Relaxed structures from a DFT study of interstitial H in amorphous In-Ga-Zn oxide (In:Ga:Zn = 1:1:2)

They can include metastable forms and reference structures, such as a clean host or a free molecule. Learned potentials proposed many of the starting structures, and made any amorphous part.

A periodic cell (Ga18HIn18O90Zn36, charge -1), relaxed in HSE06:
163
Lattice="12.7268 0 0 0 12.7268 0 0 0 12.7268" pbc="T T T"
O 8.884 2.405 0.036
O 2.626 3.381 0.023
O 5.266 10.084 0.006
O 4.486 0.341 0.528
In 4.467 2.458 0.469
Zn 10.548 9.768 0.505
Ga 10.723 2.435 0.766
Ga 2.122 4.968 0.822
O 3.518 6.219 0.823
O 11.163 0.391 0.907
Zn 7.841 0.991 0.89
In 5.655 5.832 0.91
O 7.777 5.061 1.037
O 12.138 8.606 1.042
O 12.705 2.5 1.128
Ga 9.57 5.585 1.121
O 1.198 11.355 1.109
Zn 0.486 0.5 1.206
Zn 7.986 10.864 1.265
O 10.751 4.238 1.452
Zn 2.584 7.85 1.644
O 6.389 1.997 1.755
In 5.221 9.618 2.095
O 10.682 10.702 2.265
O 8.595 12.437 2.261
Zn 7.105 3.704 2.439
O 5.757 7.648 2.372
O 6.156 11.388 2.414
O 3.763 2.343 2.547
O 1.59 4.685 2.523
In 5.027 0.509 2.612
O 9.347 6.669 2.565
O 3.258 9.687 2.649
Ga 2.131 11.201 2.623
Ga 10.453 12.612 2.559
O 10.381 1.916 2.714
In 12.436 3.826 2.747
O 8.127 9.399 2.738
H 0.879 0.635 2.83
O 5.568 4.897 2.824
Zn 7.678 7.527 2.896
Zn 12.626 8.764 2.917
O 1.564 7.705 3.298
O 3.148 12.517 3.337
Zn 2.073 1.647 3.481
Ga 9.784 9.735 3.526
O 12.04 5.556 3.928
Ga 10.559 6.639 3.912
O 0.89 10.44 3.902
O 8.165 3.751 4.029
O 11.007 8.417 3.95
Ga 9.362 2.41 4.109
In 4.299 3.627 4.087
Zn 1.612 5.869 4.084
In 7.407 11.767 4.144
In 5.106 6.663 4.229
O 11.36 12.579 4.21
O 0.549 2.741 4.415
O 5.649 0.401 4.649
O 8.302 0.918 4.65
O 3.521 5.462 4.627
In 2.478 9.148 4.704
O 7.11 6.939 4.806
O 9.069 10.599 4.992
O 4.376 8.395 5.117
Ga 12.486 11.409 5.058
Zn 12.042 1.476 5.172
Zn 3.749 0.03 5.261
O 3.119 2.03 5.271
O 6.455 10.29 5.301
Zn 7.946 5.154 5.361
O 9.803 5.905 5.385
Zn 6.744 1.851 5.479
Zn 7.5 8.738 5.538
O 5.738 3.477 5.596
O 10.368 2.46 5.692
O 3.401 10.923 5.758
Zn 11.908 5.3 5.906
O 1.175 5.217 5.994
Ga 4.874 9.92 6.111
O 11.751 10.083 6.089
O 0.574 12.721 6.073
Zn 9.304 0.8 6.295
In 1.748 3.249 6.321
O 1.567 8.296 6.337
O 11.649 7.233 7.021
O 8.717 8.568 7.016
Ga 12.666 8.765 6.965
In 9.862 10.338 6.981
Zn 2.074 6.559 7.072
Zn 9.594 6.729 7.09
O 7.91 1.87 7.184
O 10.28 12.289 7.217
Zn 4.944 3.002 7.265
Zn 9.56 3.427 7.384
O 8.288 4.971 7.374
O 0.411 2.259 7.603
O 11.351 4.633 7.635
O 3.886 6.568 7.719
Ga 0.722 0.465 7.814
O 3.205 3.636 7.867
O 5.235 9.592 7.858
O 5.335 1.224 8.038
Ga 7.131 1.075 8.635
Ga 11.774 6.254 8.636
O 0.153 9.511 8.62
Ga 3.921 5.105 8.748
Zn 4.957 7.869 8.667
O 2.244 0.101 8.889
Zn 10.527 0.353 8.866
O 10.224 2.316 8.915
O 5.659 4.321 8.892
Ga 7.29 5.274 8.912
O 0.959 6.574 8.885
O 6.769 7.037 8.923
O 7.385 12.025 8.993
O 9.928 6.952 9.119
In 8.355 8.37 9.114
Zn 5.941 10.765 9.127
In 12.033 3.277 9.19
O 9.753 10 9.239
O 12.441 12.585 9.285
In 4.106 0.589 9.509
In 1.558 8.483 9.729
Zn 11.493 9.597 10.046
O 3.602 8.342 10.131
O 7.342 2.017 10.19
O 11.703 5.189 10.187
O 1.035 3.409 10.336
O 7.096 9.581 10.269
Ga 1.254 12.19 10.342
O 3.248 5.373 10.447
Zn 5.851 3.187 10.491
O 8.214 4.757 10.46
O 9.694 0.071 10.595
Zn 1.013 5.45 10.589
O 4.744 11.632 10.558
Zn 9.259 2.097 10.744
Zn 9.875 5.728 10.715
In 8.437 11.189 10.747
Zn 2.9 3.464 10.792
O 1.845 10.547 10.809
O 4.243 2.107 10.85
O 12.664 8.279 11.059
Zn 3.657 9.849 11.473
In 11.467 0.082 11.628
O 11.241 2.261 11.555
Zn 3.815 6.986 11.623
O 11.596 10.71 11.738
O 0.837 0.543 11.779
Zn 0.54 2.625 12.024
Zn 6.772 8.783 11.999
O 5.763 7.199 12.116
Zn 7.715 3.922 12.182
Ga 5.492 11.915 12.278
O 5.7 3.959 12.357
O 10.195 6.535 12.427
O 7.287 12.212 12.367
O 0.853 5.759 12.487
Zn 12.094 7.003 12.515
In 0.714 9.779 12.532
O 8.68 9.801 12.493
O 2.527 8.67 12.662

A periodic cell (Ga18HIn18O90Zn36, charge +1), relaxed in HSE06:
163
Lattice="12.7268 0 0 0 12.7268 0 0 0 12.7268" pbc="T T T"
O 5.3 10.036 0.027
In 4.485 2.411 0.425
Zn 10.781 9.899 0.492
O 4.455 0.297 0.576
Ga 10.566 2.373 0.741
Ga 2.134 4.939 0.829
O 11.181 0.432 0.919
Zn 7.771 0.956 0.92
In 5.662 5.788 0.932
O 3.536 6.162 0.859
Zn 0.522 0.291 1.042
O 12.231 8.62 1.014
O 7.852 4.961 1.061
Ga 9.639 5.516 1.111
Zn 8.185 10.852 1.171
O 1.207 11.284 1.154
O 10.88 4.141 1.364
O 0.597 2.128 1.548
Zn 2.646 7.817 1.624
O 6.366 1.946 1.832
In 5.314 9.632 2.125
O 5.825 7.651 2.337
O 10.817 10.744 2.329
O 8.661 12.425 2.273
Zn 7.127 3.659 2.46
O 1.589 4.582 2.526
O 6.06 11.468 2.54
O 3.806 2.406 2.564
O 9.373 6.575 2.569
Ga 10.527 12.627 2.591
In 4.875 0.504 2.688
O 10.414 1.966 2.72
O 8.178 9.445 2.671
O 3.33 9.727 2.659
Ga 2.155 11.149 2.658
In 12.409 3.733 2.771
O 5.656 4.924 2.86
Zn 7.753 7.549 2.857
Zn 12.68 8.759 2.892
Zn 1.945 1.967 3.005
O 2.766 0.029 3.289
O 1.617 7.689 3.264
Ga 9.845 9.73 3.5
O 12.058 5.496 3.904
Ga 10.604 6.621 3.895
O 11.046 8.392 3.896
O 0.922 10.395 3.912
Zn 1.606 5.849 4.039
Ga 9.413 2.42 4.147
In 4.328 3.719 4.065
In 7.521 11.779 4.086
O 8.089 3.668 4.161
In 5.178 6.715 4.234
O 11.552 12.67 4.194
O 0.638 2.647 4.395
O 3.541 5.55 4.558
O 5.762 0.533 4.658
O 8.365 0.925 4.673
In 2.535 9.087 4.687
O 7.184 7.018 4.794
O 9.137 10.591 4.969
Ga 12.523 11.38 5.049
O 4.485 8.477 5.083
H 5.233 0.078 5.319
Zn 12.077 1.533 5.3
Zn 2.738 0.046 5.35
Zn 8.005 5.235 5.372
O 9.863 5.913 5.391
O 6.532 10.436 5.387
Zn 6.94 2.132 5.473
O 3.163 1.959 5.587
O 5.619 3.473 5.64
Zn 7.531 8.822 5.561
O 3.425 10.979 5.566
O 10.403 2.499 5.721
Zn 11.92 5.334 5.918
O 1.189 5.209 5.959
Ga 4.898 10.031 6.08
O 11.777 10.074 6.071
O 0.836 12.568 6.085
Zn 9.322 0.823 6.345
In 1.705 3.258 6.349
O 1.608 8.276 6.32
Ga 12.708 8.759 6.948
Zn 4.555 2.58 6.992
O 11.683 7.23 7.011
O 8.758 8.613 7.03
In 9.911 10.378 6.992
Zn 2.105 6.534 7.065
Zn 9.625 6.776 7.089
O 7.958 1.913 7.215
O 10.431 12.339 7.159
Zn 9.598 3.491 7.443
O 8.322 5.027 7.382
O 0.288 2.167 7.48
O 11.398 4.622 7.648
O 3.929 6.534 7.669
Ga 0.749 0.427 7.834
O 5.169 9.659 7.841
O 3.154 3.588 7.933
O 5.299 1.062 7.992
Ga 7.088 1.058 8.585
Ga 11.812 6.264 8.643
Zn 4.977 7.873 8.582
O 0.214 9.524 8.59
Ga 3.99 5.058 8.693
Zn 10.544 0.379 8.846
O 2.26 0.084 8.897
Ga 7.303 5.32 8.922
O 0.993 6.558 8.857
O 6.822 7.105 8.94
O 10.24 2.354 9.009
O 5.7 4.398 8.984
O 7.469 12.02 8.961
O 9.982 6.964 9.129
In 8.44 8.4 9.138
Zn 6.02 10.771 9.082
In 12.071 3.284 9.212
O 9.822 10.051 9.222
O 12.451 12.576 9.283
In 4.127 0.519 9.554
In 1.609 8.453 9.677
Zn 11.568 9.647 10.034
O 3.655 8.3 10.105
O 7.235 1.95 10.173
O 11.755 5.197 10.191
O 7.156 9.607 10.3
Ga 1.257 12.121 10.329
O 1.032 3.331 10.363
O 8.274 4.716 10.435
O 3.219 5.328 10.388
Zn 5.818 3.205 10.472
O 9.73 0.152 10.59
Zn 1.055 5.403 10.584
O 4.803 11.58 10.59
Zn 9.112 2.095 10.669
Zn 2.906 3.413 10.697
Zn 9.919 5.712 10.709
O 1.927 10.507 10.768
In 8.508 11.225 10.757
O 4.251 2.062 10.868
O 12.711 8.276 11.028
Zn 3.702 9.827 11.413
In 11.507 0.158 11.593
Zn 3.764 6.875 11.577
Zn 6.398 8.664 11.725
O 11.829 10.813 11.675
O 0.917 0.504 11.755
O 11.463 2.311 11.796
O 5.709 7.006 12.029
Zn 7.704 3.953 12.145
Zn 0.715 2.551 12.185
Ga 5.5 11.88 12.327
O 5.714 3.924 12.388
O 10.248 6.478 12.437
O 9.055 10.022 12.417
O 7.292 12.172 12.423
O 0.887 5.745 12.49
Zn 12.129 7.001 12.482
In 0.828 9.723 12.481
O 2.623 8.633 12.646
O 8.835 2.341 12.69
O 2.63 3.358 12.711

A periodic cell (Ga18HIn18O90Zn36, charge +1), relaxed in r2SCAN:
163
Lattice="12.7268 0 0 0 12.7268 0 0 0 12.7268" pbc="T T T"
In 4.484 2.465 0.405
O 4.441 0.328 0.533
Zn 10.665 9.838 0.542
Ga 10.583 2.419 0.716
Ga 2.118 4.984 0.829
O 11.191 0.457 0.919
Zn 7.816 0.976 0.862
In 5.666 5.821 0.918
O 3.522 6.216 0.86
O 7.847 5.017 1.024
O 12.19 8.61 1.027
Zn 0.529 0.314 1.078
Ga 9.641 5.556 1.088
Zn 8.075 10.869 1.226
O 1.219 11.315 1.169
O 10.92 4.207 1.267
O 0.647 2.137 1.54
Zn 2.596 7.854 1.622
O 6.404 2.002 1.715
In 5.308 9.62 2.094
O 8.672 12.474 2.235
O 5.828 7.64 2.326
O 10.818 10.714 2.328
Zn 7.138 3.683 2.42
O 6.173 11.436 2.395
O 3.831 2.441 2.511
O 1.531 4.631 2.504
O 9.406 6.644 2.531
In 4.991 0.544 2.606
O 3.321 9.733 2.641
Ga 10.525 12.605 2.567
O 10.507 2.061 2.705
O 8.182 9.419 2.717
Ga 2.182 11.203 2.685
In 12.378 3.698 2.771
O 5.635 4.915 2.838
Zn 7.748 7.525 2.871
Zn 12.644 8.782 2.909
Zn 1.998 1.939 3.022
O 2.87 0.058 3.268
O 1.589 7.699 3.279
Ga 9.831 9.745 3.541
O 12.016 5.466 3.921
Ga 10.57 6.615 3.921
O 0.924 10.412 3.908
O 8.211 3.783 3.996
Zn 1.578 5.841 4.044
O 11.043 8.4 3.984
Ga 9.439 2.476 4.116
In 4.367 3.669 4.104
In 7.449 11.825 4.11
O 11.561 12.69 4.121
In 5.13 6.677 4.209
O 0.704 2.657 4.397
O 5.648 0.465 4.61
O 8.357 0.985 4.621
O 3.503 5.497 4.595
In 2.539 9.119 4.681
O 7.142 6.935 4.79
O 9.185 10.765 4.934
Ga 12.55 11.441 5.03
O 4.474 8.462 5.086
Zn 3.647 0.176 5.218
Zn 12.136 1.508 5.279
O 6.566 10.35 5.345
Zn 6.797 1.932 5.423
Zn 7.892 5.113 5.387
O 9.791 5.875 5.384
O 3.371 2.14 5.508
O 5.842 3.586 5.614
Zn 7.431 8.686 5.564
O 3.452 11.012 5.579
O 10.454 2.505 5.695
Zn 11.85 5.213 5.893
O 1.139 5.229 5.971
Ga 4.92 10.044 6.056
O 11.775 10.147 6.085
O 0.698 12.711 6.053
Zn 9.352 0.83 6.269
In 1.767 3.273 6.309
O 1.601 8.326 6.347
Ga 12.627 8.706 6.776
In 9.836 10.407 6.941
Zn 4.737 2.831 7.041
Zn 2.08 6.543 7.038
O 11.618 7.228 6.982
O 8.73 8.612 6.987
Zn 9.555 6.739 7.066
O 7.984 1.921 7.161
O 10.389 12.348 7.171
Zn 9.561 3.447 7.426
O 8.307 5.012 7.386
O 0.37 2.255 7.557
O 11.344 4.63 7.654
O 3.894 6.585 7.657
Ga 0.791 0.487 7.788
O 5.182 9.668 7.824
O 5.344 1.182 7.941
O 3.183 3.634 7.924
H 0.14 10.501 8.441
Ga 7.13 1.086 8.55
O 0.095 9.532 8.538
Ga 11.761 6.273 8.622
Zn 4.954 7.906 8.58
Ga 3.965 5.124 8.705
Zn 10.581 0.367 8.846
O 0.946 6.634 8.833
O 2.295 0.126 8.868
O 5.673 4.392 8.929
Ga 7.283 5.32 8.907
O 6.776 7.102 8.902
O 7.451 12.037 8.941
O 10.25 2.335 8.998
O 9.954 6.987 9.116
In 8.382 8.411 9.107
Zn 5.987 10.808 9.062
In 12.072 3.301 9.222
O 9.783 10.048 9.239
O 12.505 12.405 9.174
In 4.175 0.592 9.49
In 1.592 8.442 9.736
O 7.255 1.977 10.147
O 3.65 8.333 10.101
O 11.742 5.229 10.192
Zn 11.354 9.522 10.2
O 7.11 9.634 10.273
Ga 1.314 12.17 10.304
O 1.04 3.375 10.383
O 8.26 4.737 10.417
O 3.188 5.391 10.388
Zn 5.838 3.231 10.456
O 4.76 11.612 10.548
O 9.74 0.151 10.577
Zn 1.033 5.431 10.578
Zn 9.13 2.109 10.651
Zn 2.916 3.456 10.679
Zn 9.895 5.736 10.703
O 1.867 10.49 10.714
In 8.468 11.246 10.768
O 4.257 2.11 10.851
O 12.632 8.289 11.002
Zn 3.676 9.858 11.408
In 11.506 0.137 11.61
Zn 3.742 6.914 11.599
O 0.913 0.501 11.735
Zn 6.398 8.701 11.723
O 11.731 10.777 11.733
O 11.492 2.312 11.766
O 5.689 7.048 12.003
Zn 7.702 3.975 12.13
Zn 0.739 2.568 12.195
O 5.708 3.987 12.335
Ga 5.478 11.914 12.282
O 10.218 6.551 12.405
O 7.271 12.224 12.362
O 0.904 5.831 12.466
Zn 12.103 6.995 12.509
In 0.767 9.767 12.509
O 8.941 10.004 12.46
O 8.858 2.379 12.649
O 2.558 8.653 12.619
O 2.62 3.416 12.686
O 5.251 10.065 12.711

A periodic cell (Ga18HIn18O90Zn36, charge +1), relaxed in HSE06:
163
Lattice="12.7268 0 0 0 12.7268 0 0 0 12.7268" pbc="T T T"
In 4.483 2.468 0.406
O 4.46 0.341 0.534
Zn 10.67 9.861 0.539
Ga 10.565 2.402 0.753
Ga 2.134 4.991 0.804
O 3.532 6.225 0.817
O 11.195 0.436 0.935
Zn 7.803 0.97 0.87
In 5.668 5.817 0.918
O 7.855 5.012 1.023
O 12.198 8.633 1.023
Zn 0.512 0.327 1.078
Ga 9.646 5.541 1.103
Zn 8.082 10.864 1.216
O 1.222 11.335 1.174
O 10.903 4.178 1.334
O 0.639 2.154 1.552
Zn 2.606 7.858 1.604
O 6.4 2.004 1.727
In 5.303 9.629 2.103
O 8.648 12.455 2.243
O 5.811 7.654 2.326
O 10.791 10.723 2.326
Zn 7.141 3.693 2.423
O 6.152 11.439 2.402
O 3.836 2.452 2.51
O 1.552 4.667 2.485
O 9.401 6.63 2.538
In 4.993 0.556 2.603
Ga 10.497 12.613 2.578
O 10.431 1.993 2.7
O 8.178 9.408 2.691
O 3.33 9.752 2.652
Ga 2.184 11.209 2.682
In 12.421 3.744 2.761
O 5.64 4.931 2.829
Zn 7.741 7.523 2.86
Zn 12.651 8.787 2.906
Zn 2.003 1.943 3.026
O 2.872 0.063 3.255
O 1.605 7.717 3.267
Ga 9.818 9.741 3.524
O 12.028 5.491 3.912
Ga 10.578 6.626 3.911
O 0.929 10.423 3.906
O 8.199 3.761 4.017
Zn 1.613 5.863 4.037
O 11.038 8.407 3.958
Ga 9.411 2.443 4.125
In 4.376 3.677 4.093
In 7.428 11.811 4.106
O 11.539 12.669 4.133
In 5.139 6.695 4.205
O 0.684 2.679 4.383
O 5.629 0.454 4.601
O 8.335 0.951 4.635
O 3.533 5.502 4.573
In 2.538 9.128 4.674
O 7.143 6.951 4.78
O 9.141 10.701 4.94
Ga 12.551 11.44 5.031
O 4.454 8.452 5.091
Zn 3.643 0.162 5.196
Zn 12.127 1.505 5.245
O 6.533 10.343 5.32
Zn 6.787 1.908 5.435
Zn 7.933 5.141 5.37
O 9.812 5.899 5.381
O 3.333 2.139 5.485
O 5.805 3.539 5.606
Zn 7.46 8.715 5.554
O 3.44 10.999 5.588
O 10.435 2.475 5.691
Zn 11.879 5.261 5.888
O 1.165 5.239 5.963
O 0.687 12.717 6.049
Ga 4.905 10.03 6.058
O 11.781 10.145 6.088
Zn 9.333 0.82 6.283
In 1.764 3.284 6.293
O 1.597 8.328 6.324
Ga 12.642 8.718 6.79
In 9.846 10.385 6.933
Zn 4.695 2.781 7.02
O 11.633 7.241 6.99
O 8.734 8.609 6.997
Zn 2.083 6.563 7.051
Zn 9.566 6.736 7.077
O 7.972 1.909 7.176
O 10.334 12.318 7.191
Zn 9.562 3.437 7.425
O 8.316 5.011 7.383
O 0.401 2.262 7.55
O 11.358 4.643 7.637
O 3.895 6.58 7.671
Ga 0.816 0.495 7.776
O 5.181 9.669 7.823
O 3.179 3.638 7.902
O 5.333 1.173 7.974
O 0.117 9.539 8.542
H 0.152 10.505 8.452
Ga 7.122 1.088 8.57
Ga 11.769 6.281 8.621
Zn 4.96 7.905 8.574
Ga 3.977 5.105 8.689
Zn 10.609 0.358 8.845
O 0.947 6.66 8.844
O 2.298 0.142 8.885
O 5.683 4.406 8.945
Ga 7.294 5.322 8.908
O 6.793 7.103 8.897
O 10.285 2.331 8.996
O 7.426 12.046 8.977
O 9.965 6.994 9.12
In 8.389 8.409 9.105
Zn 5.981 10.794 9.082
O 12.52 12.398 9.135
In 12.091 3.315 9.175
O 9.78 10.036 9.237
In 4.171 0.579 9.515
In 1.589 8.45 9.769
O 7.276 2 10.148
O 3.64 8.322 10.118
O 11.749 5.219 10.168
Zn 11.356 9.538 10.203
O 7.123 9.62 10.273
Ga 1.291 12.173 10.296
O 1.021 3.366 10.38
O 8.265 4.751 10.421
O 3.193 5.365 10.368
Zn 5.835 3.226 10.454
O 9.751 0.135 10.572
Zn 1.029 5.421 10.574
O 4.754 11.61 10.566
Zn 9.154 2.097 10.659
Zn 2.898 3.439 10.68
Zn 9.909 5.737 10.703
O 1.858 10.503 10.711
O 4.256 2.107 10.849
In 8.464 11.246 10.759
O 12.635 8.307 11.01
Zn 3.666 9.853 11.426
In 11.485 0.144 11.636
Zn 3.808 6.87 11.552
O 0.878 0.5 11.722
O 11.737 10.793 11.73
O 11.466 2.304 11.811
Zn 6.431 8.711 11.756
O 5.731 7.044 12.015
Zn 7.705 3.971 12.129
Zn 0.71 2.571 12.193
O 5.707 3.979 12.345
Ga 5.482 11.908 12.293
O 10.246 6.51 12.421
O 8.945 10.008 12.442
O 7.27 12.216 12.36
O 0.901 5.822 12.46
Zn 12.119 7.017 12.517
In 0.763 9.801 12.515
O 2.535 8.705 12.638
O 8.855 2.371 12.66
O 2.621 3.41 12.686
O 5.263 10.061 12.725

A periodic cell (Ga18HIn18O90Zn36, charge +1), relaxed in r2SCAN:
163
Lattice="12.7268 0 0 0 12.7268 0 0 0 12.7268" pbc="T T T"
In 4.486 2.445 0.419
O 4.448 0.308 0.535
Zn 10.694 9.824 0.513
Ga 10.588 2.416 0.72
O 11.179 0.459 0.915
Zn 7.817 0.961 0.861
Ga 2.113 4.965 0.856
In 5.653 5.807 0.93
O 3.518 6.19 0.904
O 7.837 5.012 1.041
O 12.19 8.592 1.037
Zn 0.53 0.289 1.092
Ga 9.634 5.55 1.102
Zn 8.083 10.848 1.237
O 1.188 11.274 1.204
O 10.912 4.199 1.289
O 0.636 2.118 1.567
O 6.407 1.983 1.722
Zn 2.6 7.83 1.658
In 5.29 9.602 2.078
O 8.662 12.461 2.244
O 5.823 7.629 2.339
O 10.794 10.695 2.325
Zn 7.134 3.671 2.426
O 6.166 11.411 2.409
O 3.841 2.414 2.529
O 1.534 4.603 2.534
Ga 10.517 12.581 2.546
In 4.998 0.518 2.605
O 9.382 6.623 2.553
O 10.519 2.054 2.725
O 3.323 9.72 2.682
Ga 2.185 11.187 2.697
In 12.375 3.691 2.789
O 8.162 9.429 2.778
O 5.629 4.894 2.85
Zn 7.737 7.523 2.893
Zn 12.641 8.715 2.916
Zn 2.004 1.925 3.019
O 2.874 0.039 3.291
O 1.592 7.68 3.306
Ga 9.829 9.735 3.562
O 12.012 5.459 3.938
Ga 10.554 6.593 3.937
O 0.942 10.395 3.939
O 8.192 3.746 4.018
O 11.025 8.377 3.969
Ga 9.427 2.45 4.117
In 4.377 3.642 4.122
Zn 1.582 5.825 4.064
In 7.452 11.779 4.117
O 11.578 12.661 4.084
In 5.109 6.66 4.21
O 0.722 2.631 4.42
O 5.668 0.443 4.612
O 8.363 0.945 4.631
O 3.505 5.464 4.615
In 2.537 9.099 4.72
O 7.117 6.891 4.798
O 9.227 10.788 4.978
Ga 12.495 11.358 4.987
O 4.485 8.454 5.107
Zn 3.722 0.167 5.229
Zn 12.119 1.51 5.221
Zn 6.802 1.906 5.431
Zn 7.877 5.088 5.404
O 9.783 5.85 5.402
O 6.583 10.334 5.391
O 3.377 2.113 5.534
O 5.851 3.556 5.635
Zn 7.351 8.621 5.603
O 3.457 11.019 5.618
O 10.438 2.454 5.713
Zn 11.884 5.288 5.931
O 1.155 5.233 5.98
Ga 4.92 10.038 6.085
O 11.724 10.077 6.062
Zn 9.337 0.839 6.283
In 1.789 3.287 6.324
O 0.212 12.646 6.289
O 1.598 8.31 6.368
Ga 12.669 8.768 6.949
H 11.383 12.357 6.874
O 11.635 7.243 7.012
O 8.668 8.525 7.002
In 9.828 10.263 6.951
Zn 4.753 2.823 7.077
Zn 2.084 6.544 7.071
Zn 9.569 6.696 7.093
O 7.979 1.861 7.186
O 10.439 12.324 7.215
Zn 9.596 3.479 7.433
O 8.291 4.979 7.398
O 0.419 2.307 7.601
O 11.348 4.631 7.67
O 3.912 6.569 7.67
O 5.207 9.642 7.844
Ga 0.778 0.553 7.906
O 3.196 3.627 7.941
O 5.324 1.143 7.957
Ga 7.105 1.046 8.574
Ga 11.783 6.282 8.646
Zn 4.952 7.888 8.618
O 0.163 9.558 8.591
Ga 3.971 5.117 8.732
O 2.269 0.052 8.889
Zn 10.539 0.434 8.933
O 5.676 4.359 8.934
Ga 7.282 5.294 8.928
O 0.973 6.565 8.856
O 7.509 12.004 8.911
O 10.229 2.367 9.011
O 6.775 7.074 8.964
O 9.937 6.947 9.127
In 8.396 8.378 9.142
Zn 6.02 10.796 9.064
O 9.799 10.044 9.168
In 12.076 3.315 9.267
O 12.438 12.669 9.35
In 4.139 0.575 9.508
In 1.581 8.478 9.663
Zn 11.529 9.635 10.04
O 3.632 8.329 10.108
O 7.225 1.936 10.168
O 11.741 5.235 10.218
O 7.135 9.62 10.289
O 1.048 3.38 10.417
O 8.27 4.683 10.427
O 3.219 5.383 10.422
Ga 1.278 12.139 10.354
Zn 5.824 3.209 10.47
O 4.8 11.61 10.532
O 9.702 0.165 10.63
Zn 1.053 5.447 10.599
Zn 9.092 2.139 10.671
Zn 2.92 3.463 10.717
Zn 9.891 5.713 10.719
O 1.9 10.505 10.793
In 8.49 11.222 10.784
O 4.24 2.092 10.864
O 12.677 8.279 11.028
Zn 3.682 9.84 11.42
In 11.523 0.151 11.605
Zn 3.699 6.939 11.636
Zn 6.396 8.677 11.719
O 11.749 10.784 11.698
O 0.95 0.498 11.798
O 11.495 2.321 11.771
O 5.662 7.046 12.027
Zn 0.751 2.549 12.215
Zn 7.69 3.972 12.154
O 5.703 3.97 12.345
Ga 5.489 11.905 12.274
O 10.206 6.539 12.416
O 7.281 12.203 12.373
O 0.901 5.807 12.494
Zn 12.099 6.989 12.478
In 0.782 9.722 12.511
O 8.951 9.987 12.476
O 8.855 2.38 12.67
O 2.625 3.396 12.721
O 2.601 8.628 12.666
O 5.258 10.057 12.705
